Relaxed surfaces of Cu3Al (Pmmn)

Miller indices refer to the conventional cell with roughly a = 4.2 Å, b = 5.1 Å, c = 4.5 Å. A slab's termination, or an adsorbate's site, needn't be the most stable one. Unless it was free, the lattice is the bulk crystal's, which may come from another functional.

A (001) slab (4 Al and 12 Cu atoms), relaxed in r2SCAN:
16
Lattice="4.1894 0 0 0 5.1192 0 0 0 21.6631" pbc="T T F"
Cu 1.047 0.009 7.219
Cu 1.047 2.55 7.219
Al 3.142 3.839 7.735
Cu 3.142 1.28 7.793
Al 1.047 1.28 9.356
Cu 1.047 3.839 9.402
Cu 3.142 2.565 10.072
Cu 3.142 5.114 10.072
Cu 1.047 0.005 11.591
Cu 1.047 2.554 11.591
Cu 3.142 1.28 12.261
Al 3.142 3.839 12.307
Al 1.047 1.28 13.928
Cu 1.047 3.839 13.87
Cu 3.142 2.569 14.444
Cu 3.142 5.11 14.444

A (001) slab with H added as an adsorbate (8 Al, 24 Cu and 1 H atoms), relaxed in r2SCAN with the first 16 atoms held:
33
Lattice="4.1894 5.1192 0 -4.1894 5.1192 0 0 0 21.6631" pbc="T T F"
Cu 1.047 2.55 5.969
Cu -3.142 5.128 5.969
Cu 1.047 5.128 5.969
Cu 1.047 7.67 5.969
Cu -1.047 1.28 6.543
Al -1.047 3.839 6.485
Al 3.142 3.839 6.485
Cu -1.047 6.399 6.543
Al 1.047 1.28 8.106
Al 1.047 6.399 8.106
Cu -3.142 3.839 8.152
Cu 1.047 3.839 8.152
Cu -1.047 2.565 8.822
Cu -1.047 5.114 8.822
Cu 3.142 5.114 8.822
Cu -1.047 7.684 8.822
Cu -3.146 5.128 10.322
Cu 1.044 7.67 10.322
Cu 1.058 2.56 10.355
Cu 1.058 5.119 10.355
Cu -1.028 1.3 11.018
Al -1.053 3.839 10.998
Cu -1.028 6.378 11.018
Al -1.046 8.959 11.058
Cu -3.113 3.839 12.575
Cu 1.089 3.839 12.642
Al -3.092 6.369 12.643
Al 1.097 6.429 12.643
Cu -0.998 2.558 13.201
Cu -0.998 5.12 13.201
Cu 3.193 5.115 13.179
Cu -0.996 7.683 13.179
H -0.131 3.839 13.897

A (001) slab with H added as an adsorbate (8 Al, 24 Cu and 1 H atoms), relaxed in r2SCAN with the first 16 atoms held:
33
Lattice="4.1894 5.1192 0 -4.1894 5.1192 0 0 0 21.6631" pbc="T T F"
Cu 1.047 2.55 5.969
Cu -3.142 5.128 5.969
Cu 1.047 5.128 5.969
Cu 1.047 7.67 5.969
Cu -1.047 1.28 6.543
Al -1.047 3.839 6.485
Al 3.142 3.839 6.485
Cu -1.047 6.399 6.543
Al 1.047 1.28 8.106
Al 1.047 6.399 8.106
Cu -3.142 3.839 8.152
Cu 1.047 3.839 8.152
Cu -1.047 2.565 8.822
Cu -1.047 5.114 8.822
Cu 3.142 5.114 8.822
Cu -1.047 7.684 8.822
Cu 1.052 2.551 10.333
Cu -3.146 5.128 10.333
Cu 1.052 5.128 10.333
Cu 1.043 7.67 10.333
Cu -1.047 1.305 11.031
Al -1.047 3.839 10.994
Al 3.142 3.839 11.043
Cu -1.047 6.374 11.031
Al 1.047 1.28 12.639
Cu 1.066 3.839 12.578
Al 1.047 6.399 12.639
Cu 1.029 8.959 12.578
Cu -1.047 2.565 13.211
Cu -1.047 5.114 13.211
Cu 3.142 5.111 13.179
Cu -1.047 7.687 13.179
H -1.047 3.839 14.196

A (001) slab with H added as an adsorbate (8 Al, 24 Cu and 1 H atoms), relaxed in r2SCAN with the first 16 atoms held:
33
Lattice="4.1894 5.1192 0 -4.1894 5.1192 0 0 0 21.6631" pbc="T T F"
Cu 1.047 2.55 5.969
Cu -3.142 5.128 5.969
Cu 1.047 5.128 5.969
Cu 1.047 7.67 5.969
Cu -1.047 1.28 6.543
Al -1.047 3.839 6.485
Al 3.142 3.839 6.485
Cu -1.047 6.399 6.543
Al 1.047 1.28 8.106
Al 1.047 6.399 8.106
Cu -3.142 3.839 8.152
Cu 1.047 3.839 8.152
Cu -1.047 2.565 8.822
Cu -1.047 5.114 8.822
Cu 3.142 5.114 8.822
Cu -1.047 7.684 8.822
Cu -3.142 5.124 10.319
Cu 1.047 7.674 10.319
Cu 1.047 2.566 10.365
Cu 1.047 5.113 10.365
Cu -1.047 1.28 11.011
Al -1.063 3.839 11.042
Cu -1.047 6.399 11.011
Al -1.032 8.959 11.042
Cu -3.142 3.839 12.61
Cu 1.047 3.839 12.598
Al -3.142 6.349 12.634
Al 1.047 6.449 12.634
Cu -1.044 2.561 13.188
Cu -1.044 5.118 13.188
Cu 3.138 5.118 13.188
Cu -1.051 7.68 13.188
H 1.047 3.839 14.107

A (001) slab with CO added as an adsorbate (8 Al, 1 C, 24 Cu and 1 O atoms), relaxed in r2SCAN with the first 16 atoms held:
34
Lattice="4.1894 5.1192 0 -4.1894 5.1192 0 0 0 21.6631" pbc="T T F"
Cu 1.047 2.55 5.969
Cu -3.142 5.128 5.969
Cu 1.047 5.128 5.969
Cu 1.047 7.67 5.969
Cu -1.047 1.28 6.543
Al -1.047 3.839 6.485
Al 3.142 3.839 6.485
Cu -1.047 6.399 6.543
Al 1.047 1.28 8.106
Al 1.047 6.399 8.106
Cu -3.142 3.839 8.152
Cu 1.047 3.839 8.152
Cu -1.047 2.565 8.822
Cu -1.047 5.114 8.822
Cu 3.142 5.114 8.822
Cu -1.047 7.684 8.822
Cu 1.048 2.561 10.321
Cu -3.145 5.13 10.323
Cu 1.051 5.13 10.323
Cu 1.047 7.681 10.321
Cu -1.047 1.29 10.986
Al -1.047 8.957 11.038
Al -1.047 3.869 11.092
Cu -1.047 6.375 11.067
Al 1.044 1.302 12.623
Cu -3.148 3.851 12.582
Cu 1.053 3.851 12.582
Al 1.051 6.421 12.623
Cu -1.047 2.56 13.18
Cu 3.142 5.127 13.165
Cu -1.047 7.722 13.183
Cu -1.047 5.132 13.351
C -1.052 5.074 15.196
O -1.057 4.987 16.331

A (001) slab with CO added as an adsorbate (8 Al, 1 C, 24 Cu and 1 O atoms), relaxed in r2SCAN with the first 16 atoms held:
34
Lattice="4.1894 5.1192 0 -4.1894 5.1192 0 0 0 21.6631" pbc="T T F"
Cu 1.047 2.55 5.969
Cu -3.142 5.128 5.969
Cu 1.047 5.128 5.969
Cu 1.047 7.67 5.969
Cu -1.047 1.28 6.543
Al -1.047 3.839 6.485
Al 3.142 3.839 6.485
Cu -1.047 6.399 6.543
Al 1.047 1.28 8.106
Al 1.047 6.399 8.106
Cu -3.142 3.839 8.152
Cu 1.047 3.839 8.152
Cu -1.047 2.565 8.822
Cu -1.047 5.114 8.822
Cu 3.142 5.114 8.822
Cu -1.047 7.684 8.822
Cu 1.056 2.545 10.335
Cu -3.151 5.133 10.335
Cu 1.056 5.133 10.335
Cu 1.039 7.664 10.335
Cu -1.047 1.306 11.035
Al -1.047 3.839 11
Cu -1.047 6.373 11.035
Al 3.142 3.839 11.052
Cu 1.09 3.839 12.554
Cu 1.005 8.959 12.554
Al 1.047 1.28 12.667
Al 1.047 6.399 12.667
Cu -1.047 2.571 13.241
Cu -1.047 5.108 13.241
Cu 3.142 5.118 13.205
Cu -1.047 7.68 13.205
C -1.047 3.839 14.732
O -1.047 3.839 15.885
